Relaxed crystal structures

SrSn(CO3)2 (R3m), relaxed in r2SCAN:
{"group": "R3m", "cell": {"a": 5.151, "c": 16.504}, "sites": [["Sr", "3a", 0, 0, 0], ["Sn", "3a", 0, 0, 0.4992], ["C", "3a", 0, 0, 0.222], ["C", "3a", 0, 0, 0.7265], ["O", "9b", 0.1889, 0.8111, 0.3904], ["O", "9b", 0.1894, 0.8106, 0.8867]]}

SrPb(CO3)2 (R3m), relaxed in r2SCAN:
{"group": "R3m", "cell": {"a": 5.168, "c": 16.835}, "sites": [["Sr", "3a", 0, 0, 0], ["Pb", "3a", 0, 0, 0.5004], ["C", "3a", 0, 0, 0.2226], ["C", "3a", 0, 0, 0.722], ["O", "9b", 0.1895, 0.8105, 0.3862], ["O", "9b", 0.1897, 0.8103, 0.8874]]}

SrPb(CO3)2 (R3m), relaxed in PBEsol:
{"group": "R3m", "cell": {"a": 5.14, "c": 16.848}, "sites": [["Sr", "3a", 0, 0, 0], ["Pb", "3a", 0, 0, 0.5005], ["C", "3a", 0, 0, 0.2232], ["C", "3a", 0, 0, 0.7221], ["O", "9b", 0.1883, 0.8117, 0.3863], ["O", "9b", 0.1885, 0.8115, 0.888]]}

SrZn(CN2)2 (I-42d), relaxed in PBEsol:
{"group": "I-42d", "cell": {"a": 7.864, "c": 6.979}, "sites": [["Zn", "4a", 0, 0, 0], ["Sr", "4b", 0, 0, 0.5], ["C", "8d", 0.1858, 0.25, 0.125], ["N", "16e", 0.1848, 0.0966, 0.163]]}

SrPb(CO3)2 (Cm), relaxed in r2SCAN:
{"group": "Cm", "cell": {"a": 6.361, "b": 5.173, "c": 8.184, "beta": 105.25}, "sites": [["Sr", "2a", 0, 0, 0], ["Pb", "2a", 0.018, 0, 0.4991], ["C", "2a", 0.5607, 0, 0.2187], ["C", "2a", 0.5633, 0, 0.725], ["O", "2a", 0.4163, 0, 0.0761], ["O", "2a", 0.429, 0, 0.5758], ["O", "4b", 0.6398, 0.2163, 0.2862], ["O", "4b", 0.6364, 0.2144, 0.7965]]}

SrPb(CO3)2 (R3m), relaxed in r2SCAN:
{"group": "R3m", "cell": {"a": 5.168, "c": 33.696}, "sites": [["Sr", "3a", 0, 0, 0], ["Sr", "3a", 0, 0, 0.2502], ["Pb", "3a", 0, 0, 0.5007], ["Pb", "3a", 0, 0, 0.7504], ["C", "3a", 0, 0, 0.1112], ["C", "3a", 0, 0, 0.3611], ["C", "3a", 0, 0, 0.6115], ["C", "3a", 0, 0, 0.8615], ["O", "9b", 0.1438, 0.8562, 0.11], ["O", "9b", 0.1438, 0.8562, 0.3599], ["O", "9b", 0.1437, 0.8563, 0.6106], ["O", "9b", 0.1436, 0.8564, 0.8607]]}

Cs2Sr2(CO3)3 (I213), relaxed in PBEsol:
{"group": "I2_13", "cell": {"a": 9.993}, "sites": [["Sr", "8a", 0.0468, 0.0468, 0.0468], ["Cs", "8a", 0.3051, 0.3051, 0.3051], ["C", "12b", 0.3457, 0, 0.25], ["O", "12b", 0.4754, 0, 0.25], ["O", "24c", 0.2821, 0.0028, 0.1377]]}

Tl2Sr2(CO3)3 (I213), relaxed in r2SCAN:
{"group": "I2_13", "cell": {"a": 9.812}, "sites": [["Sr", "8a", 0.0408, 0.0408, 0.0408], ["Tl", "8a", 0.3174, 0.3174, 0.3174], ["C", "12b", 0.341, 0, 0.25], ["O", "12b", 0.474, 0, 0.25], ["O", "24c", 0.2775, -0.0211, 0.138]]}
